Relaxed point defects in AgZn2InTe4 (I-4)

Each is one defect in a periodic cell, named by the atoms that it adds and removes. Nearby atoms may have rearranged, and its site needn't be the most stable one. Unless it was free, the lattice is the bulk crystal's, which may come from another functional.

Zn in place of one Te atom (Ag6In6Te23Zn13, charge -4), loosely relaxed in r2SCAN:
48
Lattice="3.1512 -9.4536 -6.273 3.1512 9.4536 -6.273 9.4536 -3.1512 6.273" pbc="T T T"
Ag 6.36 0.052 -12.174
Zn 6.4 2.826 -9.527
Zn 6.312 -3.096 -9.401
Te 7.769 -1.575 -7.853
Te 4.922 -4.654 -7.844
Te 4.795 1.539 -7.726
Ag 9.475 -3.106 -6.31
Zn 6.294 -0.13 -6.273
Ag 3.151 -3.231 -6.21
Zn 6.288 -6.374 -6.12
Zn 4.373 -7.305 -5.209
Te 7.948 1.422 -4.83
Te 4.739 4.905 -4.756
Te 14.094 -4.874 -4.719
Te 7.971 -4.8 -4.698
Te 11.071 -1.427 -4.75
Te 4.683 -1.471 -4.628
In 5.645 -9.079 -3.791
Zn 9.482 0.023 -3.169
In 6.36 3.142 -3.203
In 6.292 -3.228 -3.062
In 12.572 -3.145 -3.093
Zn 9.382 -6.356 -3.037
Zn 3.164 0.039 -3.001
Te 7.926 -8.033 -1.701
Te 8.021 -1.536 -1.555
Te 10.899 1.605 -1.58
Te 8.034 4.767 -1.582
Te 10.982 -11.138 -1.51
Te 4.556 -4.824 -1.548
Te 10.901 -4.757 -1.486
Te 4.674 1.663 -1.525
Te 1.669 -1.393 -1.351
Zn 9.502 -9.376 -0.129
Ag 6.449 -6.346 -0.114
Zn 3.282 -3.088 -0.002
Zn 9.442 -3.131 0.036
Ag 6.255 -0.055 0.029
Ag 12.582 0.068 0.016
Zn 9.384 3.105 -0.021
Te 7.84 -4.586 1.508
Te 11.045 -8.108 1.568
Te 11.054 -1.675 1.588
Te 4.681 -1.648 1.628
Te 7.833 1.672 1.59
In 9.617 -6.221 3.104
Zn 6.322 -3.056 3.062
In 9.471 0.024 3.235

Zn in place of one Te atom (Ag6In6Te23Zn13, charge +1, atomic moments summing to 0.6 μB), relaxed in r2SCAN:
48
Lattice="3.1512 -9.4536 -6.273 3.1512 9.4536 -6.273 9.4536 -3.1512 6.273" pbc="T T T"
Zn 6.379 -3.129 -9.368
Zn 6.08 3.218 -9.398
Te 4.811 -4.666 -7.833
Te 7.824 -1.611 -7.781
Te 4.838 1.561 -7.768
Zn 6.65 -5.995 -6.649
Zn 6.357 -0.043 -6.268
Zn 12.548 0.032 -6.273
Ag 9.451 -3.22 -6.214
Ag 3.15 -3.1 -6.246
Ag 3.169 3.182 -6.238
Te 7.949 1.447 -4.764
Te 7.864 -4.905 -4.662
Te 14.232 -4.831 -4.673
Te 11.017 -1.469 -4.733
Te 4.724 -1.438 -4.724
Te 4.75 4.854 -4.713
Zn 4.123 -8.083 -4.419
In 6.208 -9.419 -3.311
Zn 3.15 0.019 -3.164
In 6.396 3.154 -3.174
Zn 9.487 -6.384 -3.103
In 6.267 -3.146 -3.119
In 12.583 -3.141 -3.108
Zn 9.473 -0.001 -3.143
Te 7.955 -7.912 -1.61
Te 4.579 -4.81 -1.598
Te 8.006 -1.566 -1.562
Te 4.685 1.527 -1.577
Te 10.93 -10.967 -1.527
Te 10.897 -4.753 -1.546
Te 1.768 -1.531 -1.496
Te 10.94 1.567 -1.54
Te 8.028 4.761 -1.53
Ag 12.494 6.214 -0.107
Ag 6.345 -6.299 -0.043
Zn 3.225 -3.181 0.026
Zn 9.436 -3.163 -0.017
Ag 6.363 -0.018 0.036
Zn 9.503 3.175 -0.022
Te 10.987 -7.929 1.51
Te 7.849 -4.589 1.54
Te 4.789 -1.708 1.54
Te 11.052 -1.71 1.512
Te 7.912 1.722 1.523
In 9.483 -0.007 3.087
In 9.446 -6.233 3.173
Zn 6.329 -3.131 3.16

Zn in place of one Te atom (Ag6In6Te23Zn13, charge -1, atomic moments summing to 0.6 μB), relaxed in r2SCAN:
48
Lattice="3.1512 -9.4536 -6.273 3.1512 9.4536 -6.273 9.4536 -3.1512 6.273" pbc="T T T"
Zn 6.384 -3.041 -9.432
Zn 6.307 3.038 -9.414
Te 4.836 -4.594 -7.955
Te 7.816 -1.656 -7.725
Te 4.848 1.556 -7.744
Zn 6.007 -6.455 -6.497
Zn 6.326 -0.093 -6.258
Zn 12.583 0.056 -6.214
Ag 3.165 3.189 -6.239
Ag 9.387 -3.31 -6.141
Zn 4.609 -7.547 -4.873
Te 7.712 -5.055 -4.759
Te 14.282 -4.706 -4.762
Te 7.917 1.444 -4.753
Te 4.705 -1.501 -4.715
Te 11.003 -1.497 -4.724
Te 4.758 4.88 -4.733
In 5.959 -9.172 -3.226
Zn 3.189 0.008 -3.152
Zn 9.386 -6.352 -3.13
In 6.307 -3.232 -3.146
In 12.607 -3.144 -3.093
Zn 9.46 -0.003 -3.144
In 6.348 3.157 -3.15
Te 10.899 -10.925 -1.566
Te 10.885 -4.766 -1.562
Te 7.982 -1.576 -1.569
Te 4.632 1.577 -1.582
Te 8.002 -7.907 -1.526
Te 4.593 -4.779 -1.536
Te 1.773 -1.539 -1.505
Te 10.927 1.583 -1.544
Te 8.016 4.777 -1.539
Ag 6.357 -6.291 -0.012
Ag 12.58 -6.34 0.001
Zn 9.451 -3.152 -0.018
Ag 6.292 -0.031 0.013
Zn 9.511 3.223 -0.01
Zn 3.272 -3.118 0.068
Te 11.04 -1.692 1.537
Te 7.867 1.757 1.479
Te 11.044 -7.993 1.612
Te 7.858 -4.56 1.567
Te 4.701 -1.599 1.631
Zn 6.273 -3.066 3.127
In 9.454 0.073 3.08
In 9.476 -6.246 3.155
Ag 9.478 -3.051 6.102

Zn in place of one Ag atom (Ag5In6Te24Zn13, charge +1), relaxed in r2SCAN:
48
Lattice="3.1512 -9.4536 -6.273 3.1512 9.4536 -6.273 9.4536 -3.1512 6.273" pbc="T T T"
Zn 6.345 -3.125 -9.423
In 9.459 -0.041 -9.404
Zn 6.255 3.143 -9.422
Te 4.852 -4.668 -7.835
Te 7.749 -1.583 -7.794
Te 4.839 1.592 -7.807
Zn 6.287 -6.297 -6.326
Ag 9.418 -3.175 -6.252
Ag 3.15 -3.136 -6.273
Zn 6.276 -0.003 -6.25
Ag 3.148 3.155 -6.267
Zn 12.594 -0.004 -6.244
Zn 6.306 6.296 -6.238
Te 4.659 -7.811 -4.79
Te 14.246 -4.778 -4.792
Te 7.851 -4.881 -4.727
Te 4.682 -1.454 -4.706
Te 10.985 -1.457 -4.743
Te 7.891 1.457 -4.746
Te 4.709 4.843 -4.727
Zn 9.457 -6.305 -3.15
In 6.294 -3.152 -3.13
In 12.595 -3.111 -3.138
Zn 3.149 0.034 -3.122
Zn 9.431 0 -3.144
In 6.31 3.141 -3.138
In 12.563 3.152 -3.135
Zn 9.466 6.25 -3.127
Te 8.006 -7.883 -1.563
Te 4.573 -4.741 -1.561
Te 10.924 -4.744 -1.572
Te 10.972 -11.085 -1.494
Te 7.991 -1.561 -1.544
Te 1.633 -1.509 -1.48
Te 10.903 1.547 -1.544
Te 4.618 1.559 -1.528
Te 7.981 4.744 -1.53
Zn 12.602 -12.593 -0.002
Ag 6.295 -6.305 -0.027
Zn 9.464 -3.154 -0.034
Ag 6.332 0.014 0.018
Zn 9.466 3.157 -0.037
Te 11.033 -7.973 1.541
Te 7.866 -4.606 1.512
Te 11.046 -1.707 1.53
Te 4.779 -1.705 1.552
Te 7.904 1.71 1.552
In 9.502 0.008 3.128

In in place of one Te atom (Ag6In7Te23Zn12, charge +1), relaxed in r2SCAN:
48
Lattice="3.1512 -9.4536 -6.273 3.1512 9.4536 -6.273 9.4536 -3.1512 6.273" pbc="T T T"
Zn 6.396 -3.059 -9.45
In 9.258 0.058 -9.371
Zn 5.904 3.487 -8.982
Te 4.769 -4.538 -7.977
Te 4.868 1.482 -7.761
Te 7.808 -1.702 -7.693
Zn 6.271 -6.127 -6.662
Ag 3.206 3.141 -6.26
Zn 6.378 -0.097 -6.213
Zn 12.549 -0.021 -6.2
Ag 9.544 3.102 -6.226
Ag 9.426 -3.34 -6.144
In 4.939 -7.955 -5.265
Te 7.73 -5.037 -4.708
Te 14.249 -4.765 -4.74
Te 4.694 -1.462 -4.714
Te 10.975 -1.51 -4.71
Te 7.935 1.433 -4.725
Te 4.754 4.857 -4.729
In 6.292 -3.167 -3.151
Zn 3.168 0.052 -3.168
In 6.39 3.176 -3.157
Zn 9.424 -6.398 -3.114
In 12.57 -3.171 -3.119
Zn 9.465 -0.011 -3.108
Te 10.906 -10.923 -1.57
Te 10.859 -4.765 -1.557
Te 4.661 1.579 -1.593
Te 8.005 -7.931 -1.509
Te 4.66 -4.756 -1.457
Te 1.82 -1.568 -1.515
Te 7.971 -1.566 -1.545
Te 10.959 1.55 -1.527
Te 8.042 4.757 -1.525
Ag 12.576 -6.262 0.016
Zn 9.439 -3.143 -0.021
Ag 6.299 -0.016 0.021
Zn 9.514 3.172 -0.018
Zn 3.27 -3.126 0.131
Te 11.042 -1.691 1.518
Te 7.865 1.743 1.481
Te 11.052 -7.995 1.559
Te 7.879 -4.578 1.567
Te 4.77 -1.637 1.649
In 9.455 0.051 3.05
In 9.454 -6.255 3.168
Zn 6.325 -3.127 3.155
Ag 9.304 -3.287 5.95

In in place of one Te atom (Ag6In7Te23Zn12, charge +3), relaxed in r2SCAN:
48
Lattice="3.1512 -9.4536 -6.273 3.1512 9.4536 -6.273 9.4536 -3.1512 6.273" pbc="T T T"
In 6.927 0.8 -10.297
Zn 6.29 -3.234 -9.504
Zn 5.926 3.528 -9.06
In 9.941 -0.5 -8.963
Te 4.805 -4.658 -7.851
Te 7.63 -1.542 -7.865
Te 4.791 1.537 -7.822
Zn 6.696 -5.936 -6.703
Ag 3.177 -3.062 -6.294
Ag 9.44 -3.086 -6.336
Zn 6.296 0.064 -6.157
Te 10.99 -1.407 -4.774
Te 4.749 4.836 -4.767
Te 7.91 -4.816 -4.738
Te 14.147 -4.845 -4.711
Te 4.699 -1.425 -4.729
Te 7.948 1.481 -4.748
Zn 9.521 -6.315 -3.227
In 12.452 -3.165 -3.166
In 6.305 -3.096 -3.17
Zn 3.146 0.054 -3.173
In 6.366 3.164 -3.17
Zn 9.453 0.016 -3.133
Te 10.935 -10.96 -1.557
Te 8.002 -1.545 -1.563
Te 4.672 1.542 -1.587
Te 10.939 1.59 -1.59
Te 8.002 4.811 -1.582
Te 8.062 -7.813 -1.536
Te 10.864 -4.767 -1.545
Te 4.677 -4.737 -1.526
Te 1.789 -1.54 -1.528
Ag 12.402 6.083 -0.269
Zn 9.432 3.159 -0.129
Zn 9.49 -9.423 0.048
Ag 6.357 -6.305 0.019
Zn 3.188 -3.163 0.019
Zn 9.446 -3.125 -0.038
Ag 6.385 0.05 -0.012
Ag 12.566 0.064 0.011
Te 11.092 -7.932 1.505
Te 7.915 -4.599 1.513
Te 4.868 -1.724 1.477
Te 11.066 -1.701 1.486
Te 7.933 1.725 1.498
In 9.486 -6.243 3.143
Zn 6.413 -3.183 3.125
In 9.506 -0.006 3.06

In in place of one Te atom (Ag6In7Te23Zn12, charge -3), relaxed in r2SCAN:
48
Lattice="3.1512 -9.4536 -6.273 3.1512 9.4536 -6.273 9.4536 -3.1512 6.273" pbc="T T T"
Zn 6.326 -3.105 -9.416
Te 4.884 -4.652 -7.864
Te 7.791 -1.638 -7.8
Te 4.833 1.572 -7.738
Zn 6.32 -0.09 -6.295
Zn 6.227 -6.335 -6.203
Ag 3.165 -3.183 -6.238
Ag 9.501 -3.16 -6.242
Ag 3.145 3.19 -6.244
In 4.465 -7.697 -5.04
Te 7.966 1.412 -4.81
Te 14.126 -4.875 -4.73
Te 7.935 -4.837 -4.704
Te 4.716 -1.458 -4.668
Te 11.082 -1.442 -4.724
Te 4.746 4.884 -4.743
In 6.038 -9.237 -3.405
Zn 3.292 -6.451 -3.191
In 6.354 3.107 -3.202
Zn 9.411 -6.331 -3.066
In 6.309 -3.204 -3.097
In 12.631 -3.14 -3.091
Zn 3.172 0.024 -3.055
Zn 9.491 0.002 -3.148
Te 10.892 -11.082 -1.567
Te 8.011 -7.94 -1.557
Te 10.917 1.593 -1.557
Te 8.016 4.729 -1.57
Te 4.595 -4.747 -1.507
Te 10.915 -4.735 -1.511
Te 1.665 -1.519 -1.496
Te 8.016 -1.542 -1.546
Te 4.64 1.65 -1.543
Zn 9.521 -9.4 -0.022
Ag 6.397 -6.295 -0.05
Zn 3.227 -3.092 0.008
Zn 9.461 -3.129 0.022
Ag 6.249 -0.028 -0.005
Zn 9.406 3.113 0.006
Ag 12.505 6.222 0.006
Te 7.871 -4.579 1.539
Te 11.081 -8.044 1.584
Te 4.731 -1.694 1.59
Te 11.046 -1.678 1.584
Te 7.819 1.673 1.566
In 9.537 -6.283 3.083
Zn 6.289 -3.124 3.089
In 9.449 0.021 3.196

In in place of one Te atom (Ag6In7Te23Zn12, charge +2, atomic moments summing to 0.6 μB), relaxed in r2SCAN:
48
Lattice="3.1512 -9.4536 -6.273 3.1512 9.4536 -6.273 9.4536 -3.1512 6.273" pbc="T T T"
In 6.975 1.191 -10.634
Zn 6.384 -3.164 -9.373
Zn 5.895 3.52 -9.116
Te 4.817 -4.673 -7.834
Te 7.814 -1.651 -7.753
Te 4.886 1.506 -7.805
Zn 6.692 -5.973 -6.681
Ag 3.181 -3.096 -6.255
Zn 12.567 -0.007 -6.263
Ag 3.205 3.175 -6.27
Ag 9.458 -3.256 -6.191
Zn 6.399 -0.065 -6.211
Te 7.967 1.458 -4.758
Te 14.225 -4.846 -4.662
Te 11.005 -1.469 -4.744
Te 4.72 -1.432 -4.721
Te 4.758 4.848 -4.726
Te 7.857 -4.917 -4.65
In 6.288 -9.462 -3.166
Zn 3.16 0.049 -3.174
In 6.4 3.157 -3.175
Zn 9.517 -6.374 -3.128
In 12.53 -3.158 -3.128
In 6.288 -3.114 -3.136
Zn 9.476 0.004 -3.14
Te 10.913 -10.956 -1.587
Te 8.015 -7.886 -1.575
Te 8.016 -1.556 -1.565
Te 4.7 1.529 -1.584
Te 10.969 1.559 -1.564
Te 4.633 -4.757 -1.524
Te 10.899 -4.764 -1.531
Te 1.786 -1.549 -1.54
Te 8.036 4.767 -1.537
Ag 12.365 6.066 -0.31
Zn 9.508 3.155 -0.067
Ag 6.382 -6.318 -0.016
Zn 9.448 -3.143 -0.029
Ag 6.387 -0.001 0.022
Zn 3.214 -3.146 0.055
Te 10.996 -7.915 1.493
Te 7.851 -4.557 1.52
Te 4.787 -1.662 1.53
Te 11.082 -1.701 1.479
Te 7.936 1.729 1.507
In 9.429 -6.211 3.141
Zn 6.304 -3.128 3.132
In 9.516 -0.002 3.056

In in place of one Te atom (Ag6In7Te23Zn12, charge -2, atomic moments summing to 0.5 μB), relaxed in r2SCAN:
48
Lattice="3.1512 -9.4536 -6.273 3.1512 9.4536 -6.273 9.4536 -3.1512 6.273" pbc="T T T"
Zn 6.267 2.961 -9.455
Zn 6.359 -3.088 -9.411
Te 4.884 -4.635 -7.878
Te 7.818 -1.63 -7.785
Te 4.797 1.553 -7.694
Zn 6.219 -6.404 -6.355
Zn 6.336 -0.094 -6.28
Ag 3.153 -3.192 -6.24
Ag 9.46 -3.203 -6.205
Ag 3.136 3.203 -6.216
In 4.514 -7.636 -4.961
Te 7.961 1.426 -4.794
Te 7.866 -4.917 -4.733
Te 14.186 -4.828 -4.732
Te 4.725 -1.482 -4.691
Te 11.055 -1.466 -4.715
Te 4.758 4.877 -4.734
In 6.096 -9.259 -3.355
In 6.382 3.134 -3.196
Zn 9.41 -6.339 -3.092
In 6.303 -3.23 -3.114
In 12.618 -3.152 -3.083
Zn 3.195 0.017 -3.11
Zn 9.481 -0.002 -3.147
Te 10.89 -10.996 -1.551
Te 4.566 -4.792 -1.553
Te 8.011 -1.567 -1.559
Te 4.69 1.602 -1.592
Te 8.009 -7.924 -1.544
Te 10.904 -4.758 -1.519
Te 1.737 -1.535 -1.507
Te 10.919 1.593 -1.543
Te 8.024 4.75 -1.549
Ag 12.521 6.255 -0.098
Zn 9.477 -9.38 0.04
Ag 6.369 -6.28 -0.049
Zn 3.256 -3.144 0.019
Zn 9.467 -3.135 0.01
Ag 6.292 -0.033 0.009
Zn 9.443 3.15 0.01
Te 7.862 -4.569 1.547
Te 7.85 1.698 1.545
Te 11.027 -7.975 1.629
Te 4.753 -1.696 1.582
Te 11.04 -1.684 1.58
In 9.478 -6.237 3.138
Zn 6.299 -3.109 3.121
In 9.467 0.046 3.167

In in place of one Ag atom (Ag5In7Te24Zn12, charge +2), relaxed in r2SCAN:
48
Lattice="3.1512 -9.4536 -6.273 3.1512 9.4536 -6.273 9.4536 -3.1512 6.273" pbc="T T T"
In 6.306 0.005 -12.534
Zn 6.386 -3.171 -9.386
Zn 6.215 3.183 -9.375
In 9.504 -0.084 -9.344
Te 4.846 -4.663 -7.818
Te 7.742 -1.586 -7.779
Te 4.845 1.591 -7.791
Zn 6.342 -6.261 -6.362
Ag 3.151 -3.119 -6.271
Ag 3.148 3.15 -6.265
Ag 9.417 -3.171 -6.248
Zn 6.284 0.002 -6.236
Zn 12.56 0.034 -6.205
Zn 6.341 6.256 -6.199
Te 4.756 -7.725 -4.695
Te 7.859 -4.87 -4.721
Te 14.149 -4.866 -4.704
Te 4.692 -1.458 -4.713
Te 10.973 -1.455 -4.743
Te 7.895 1.459 -4.746
Te 4.708 4.828 -4.729
Zn 9.457 -6.298 -3.155
Zn 3.193 0.075 -3.171
In 12.513 3.107 -3.177
Zn 9.431 6.208 -3.174
In 6.299 -3.144 -3.128
In 12.546 -3.068 -3.087
Zn 9.416 -0.002 -3.145
In 6.315 3.133 -3.148
Te 10.894 -11.004 -1.58
Te 8.014 -7.864 -1.553
Te 10.912 -4.752 -1.56
Te 4.585 -4.74 -1.553
Te 1.716 -1.595 -1.57
Te 7.991 -1.559 -1.543
Te 10.897 1.526 -1.539
Te 4.629 1.555 -1.533
Te 7.964 4.757 -1.54
Zn 9.413 3.127 -0.093
Ag 6.291 -6.311 -0.022
Zn 9.451 -3.155 -0.045
Ag 6.339 0.011 0.005
Te 11.044 -7.967 1.533
Te 7.863 -4.612 1.498
Te 4.786 -1.694 1.541
Te 11.044 -1.715 1.512
Te 7.886 1.712 1.541
In 9.547 0.049 3.072

In in place of one Ag atom (Ag5In7Te24Zn12, charge +1, atomic moments summing to 0.7 μB), relaxed in r2SCAN:
48
Lattice="3.1512 -9.4536 -6.273 3.1512 9.4536 -6.273 9.4536 -3.1512 6.273" pbc="T T T"
Zn 6.358 -3.192 -9.361
Zn 6.277 3.177 -9.359
In 9.527 -0.04 -9.327
Te 4.842 -4.71 -7.793
Te 7.755 -1.585 -7.79
Te 4.846 1.595 -7.795
Zn 6.344 -6.275 -6.302
Ag 9.443 -3.148 -6.257
In 15.715 -3.137 -6.275
Zn 6.296 -0.002 -6.257
Ag 9.444 3.142 -6.269
Zn 12.578 0.032 -6.232
Zn 6.315 6.257 -6.237
Te 7.9 -4.839 -4.726
Te 4.719 -1.46 -4.736
Te 11.004 -1.449 -4.735
Te 7.892 1.455 -4.738
Te 4.701 4.83 -4.728
Te 4.825 -7.687 -4.619
Te 14.081 -4.965 -4.618
Zn 3.19 0.043 -3.185
In 12.574 3.097 -3.19
Zn 9.405 6.245 -3.205
Zn 9.466 -6.293 -3.15
In 6.304 -3.152 -3.129
In 12.561 -3.105 -3.087
Zn 9.433 -0.002 -3.144
In 6.305 3.135 -3.143
Te 10.79 -10.923 -1.69
Te 1.778 -1.649 -1.639
Te 10.899 1.549 -1.551
Te 7.973 4.763 -1.556
Te 8.027 -7.825 -1.515
Te 4.615 -4.742 -1.524
Te 10.896 -4.737 -1.531
Te 7.991 -1.553 -1.545
Te 4.609 1.556 -1.541
Zn 9.399 3.131 -0.074
Ag 12.606 -6.274 -0.007
Zn 9.438 -3.142 -0.021
Ag 6.301 -0.01 -0.004
Ag 12.592 0.007 -0.001
Te 11.077 -8.012 1.524
Te 7.869 -4.615 1.52
Te 4.729 -1.696 1.516
Te 11.039 -1.7 1.519
Te 7.841 1.706 1.507
In 9.498 0.06 3.067

In in place of one Zn atom (Ag12In13Te48Zn23, charge +1), relaxed in r2SCAN:
96
Lattice="-9.4536 -9.4536 -6.273 9.4536 -9.4536 -6.273 6.3024 -6.3024 12.5459" pbc="T T T"
Te 1.652 -17.301 -11.088
In 0.004 -15.757 -9.41
Te 1.548 -14.112 -7.73
Ag 3.154 -22.058 -6.262
Zn 6.299 -12.618 -6.283
Ag -3.147 -9.451 -6.272
Ag 3.146 -9.459 -6.27
Ag 3.188 -15.792 -6.229
Zn -0.031 -12.563 -6.216
Te 4.712 -20.355 -4.737
Te 1.588 -17.458 -4.722
Te -1.586 -14.069 -4.723
Te 4.718 -14.054 -4.721
Te -4.695 -11.172 -4.746
Te 7.896 -11.163 -4.734
Te 1.595 -11.14 -4.711
Te -1.593 -7.758 -4.732
Te 4.702 -7.749 -4.73
In 6.245 -9.512 -3.176
Zn 3.16 -18.916 -3.133
In -0.001 -15.766 -3.119
In 6.314 -15.757 -3.136
Zn -3.148 -12.613 -3.128
Zn 3.137 -12.623 -3.125
Zn 9.453 -12.619 -3.133
In -6.241 -9.509 -3.094
In -0.009 -9.445 -3.122
Zn -3.134 -6.299 -3.138
Zn 3.13 -6.303 -3.136
Te 1.682 -20.464 -1.551
Te 4.603 -17.342 -1.548
Te -4.605 -14.159 -1.537
Te 1.689 -14.169 -1.53
Te 8 -14.162 -1.536
Te 4.585 -11.063 -1.525
Te 10.902 -11.051 -1.539
Te -1.7 -11.046 -1.538
Te -4.589 -7.856 -1.539
Te 1.696 -7.859 -1.535
Te 7.907 -7.948 -1.462
Te 4.594 -4.751 -1.54
Te -1.692 -4.743 -1.541
Ag 6.337 -18.876 -0.036
Zn 3.152 -15.757 -0.005
Zn 9.458 -15.757 -0.011
Ag -0.002 -12.6 0
Ag 6.298 -12.614 0
Zn -3.136 -9.453 0.01
Zn 3.136 -9.454 0.002
Ag 0 -6.3 0.002
Ag 6.262 -6.273 0.039
Zn 3.133 -3.156 -0.002
Zn 9.479 -9.501 0.05
Te 4.655 -20.515 1.459
Te 1.544 -17.196 1.528
Te 7.859 -17.202 1.538
Te -1.561 -14.3 1.533
Te 4.744 -14.312 1.536
Te 11.043 -14.306 1.537
Te 1.558 -10.912 1.54
Te -1.553 -7.995 1.541
Te 4.73 -8.007 1.548
Te 1.557 -4.605 1.542
Te 7.85 -10.922 1.55
In 9.51 -18.852 3.095
Zn -0.002 -15.739 3.13
Zn 6.306 -15.745 3.136
Zn 12.618 -15.746 3.122
In -3.145 -12.599 3.118
In 3.165 -12.601 3.124
In 9.448 -12.623 3.135
Zn 6.299 -9.453 3.141
Zn 0.018 -9.44 3.124
In 3.151 -6.295 3.143
In 3.095 -18.853 3.177
Te -1.446 -17.32 4.714
Te 4.857 -17.315 4.732
Te 11.17 -17.293 4.738
Te 1.472 -14.198 4.721
Te 7.754 -14.204 4.741
Te 14.072 -14.189 4.723
Te -1.449 -11.007 4.715
Te 4.85 -11.017 4.731
Te 1.459 -7.896 4.733
Te 7.752 -7.902 4.739
Zn 0.044 -12.566 6.217
Zn 12.56 -12.643 6.222
Zn 6.295 -12.611 6.269
Ag 3.157 -9.454 6.265
Ag 9.446 -9.46 6.278
Zn 6.301 -6.303 6.269
Te 1.598 -11.156 7.813
Te 7.887 -11.157 7.809
Te 4.711 -7.756 7.808
In 6.299 -9.456 9.399
Ag 6.275 -6.341 12.508

One Ag vacancy (Ag11In12Te48Zn24, charge -1), relaxed in r2SCAN:
95
Lattice="-9.4536 -9.4536 -6.273 9.4536 -9.4536 -6.273 6.3024 -6.3024 12.5459" pbc="T T T"
Te 1.439 -17.336 -11.127
Zn 0.07 -15.799 -9.469
Te -1.451 -17.309 -7.835
Te 1.462 -14.204 -7.831
Ag 3.165 -15.751 -6.274
Zn -0.005 -12.622 -6.289
Zn -6.351 -12.542 -6.326
Ag 3.157 -9.458 -6.27
Zn 6.367 -12.559 -6.222
Te 8.01 -11.029 -4.854
Te 4.709 -20.376 -4.721
Te 1.593 -17.452 -4.736
Te -1.599 -14.064 -4.736
Te 4.73 -14.046 -4.737
Te 1.586 -11.164 -4.739
Te -4.728 -11.146 -4.734
Te -1.593 -7.754 -4.732
Te 4.721 -7.758 -4.727
Zn -3.166 -12.596 -3.15
Zn 9.398 -12.55 -3.198
In 6.355 -9.496 -3.189
In -6.355 -9.408 -3.188
Zn 3.153 -18.909 -3.137
In -0.006 -15.762 -3.139
In 6.302 -15.749 -3.128
Zn 3.159 -12.609 -3.136
In -0.001 -9.459 -3.141
Zn -3.15 -6.286 -3.135
Zn 3.165 -6.295 -3.145
Te 8.013 -14.151 -1.552
Te 4.618 -11.04 -1.558
Te 10.906 -11.042 -1.557
Te -4.616 -7.869 -1.563
Te 1.711 -20.48 -1.538
Te 4.601 -17.342 -1.532
Te -4.605 -14.164 -1.546
Te 1.687 -14.161 -1.542
Te -1.701 -11.048 -1.542
Te 1.694 -7.861 -1.549
Te -1.698 -4.73 -1.546
Te 4.59 -4.725 -1.533
Ag 6.311 -18.912 0.006
Zn 3.125 -15.761 0.009
Zn 9.473 -15.743 0.003
Ag -0.016 -12.613 0.018
Ag 6.298 -12.61 -0.002
Ag 12.594 -12.597 -0.012
Zn -3.174 -9.462 -0.005
Zn 3.151 -9.458 -0.014
Zn 9.451 -9.45 -0.022
Ag -0.009 -6.3 -0.001
Ag 6.299 -6.311 -0.019
Te 4.743 -20.62 1.535
Te 7.872 -17.201 1.541
Te 4.732 -14.304 1.543
Te 1.561 -10.904 1.538
Te 7.861 -10.903 1.537
Te -1.573 -8.005 1.541
Te 4.735 -7.999 1.538
Te 1.555 -4.59 1.528
Te 1.541 -17.21 1.565
Te -1.569 -14.309 1.557
Te 11.065 -14.303 1.561
In 3.152 -18.925 3.126
In 9.473 -18.899 3.144
Zn 6.306 -15.752 3.137
In 3.135 -12.613 3.149
In 9.46 -12.598 3.132
Zn -0.014 -9.466 3.144
Zn 6.298 -9.451 3.135
In 3.138 -6.287 3.124
Zn -0.065 -15.821 3.2
Zn 12.67 -15.698 3.198
In -3.199 -12.652 3.183
Te 4.845 -17.318 4.726
Te 11.17 -17.312 4.738
Te 1.432 -14.197 4.739
Te 7.758 -14.186 4.737
Te -1.459 -11.028 4.728
Te 4.842 -11.011 4.733
Te 1.455 -7.896 4.727
Te 7.752 -7.896 4.738
Te -1.59 -17.202 4.858
Te 14.187 -14.307 4.855
Zn 12.645 -12.668 6.224
Ag 3.145 -15.754 6.272
Zn -0.07 -12.653 6.325
Zn 6.302 -12.594 6.283
Ag 3.142 -9.455 6.291
Ag 9.459 -9.462 6.273
Zn 6.286 -6.304 6.287
Te 1.569 -11.169 7.807
Te 7.885 -11.136 7.83
Te 4.703 -7.761 7.825
In 6.341 -9.405 9.459
